Relaxed crystal structures

TbTiO3Br (C2/m), relaxed in HSE06:
{"group": "C2/m", "cell": {"a": 9.808, "b": 3.916, "c": 10.318, "beta": 106.11}, "sites": [["Tb", "4i", 0.2249, 0, 0.2202], ["Ti", "4i", 0.3795, 0, 0.5647], ["O", "4i", 0.1702, 0, 0.4395], ["O", "4i", 0.3446, 0, 0.7315], ["O", "4i", 0.4254, 0, 0.3827], ["Br", "4i", 0.1096, 0, 0.9009]]}

Ti2SnO6 (C2/m), relaxed in HSE06:
{"group": "C2/m", "cell": {"a": 9.767, "b": 3.574, "c": 6.535, "beta": 116.02}, "sites": [["Sn", "2a", 0, 0, 0], ["Ti", "4i", 0.1771, 0, 0.6231], ["O", "4i", 0.0168, 0, 0.704], ["O", "4i", 0.2908, 0, 0.4145], ["O", "4i", 0.3562, 0, 0.899]]}
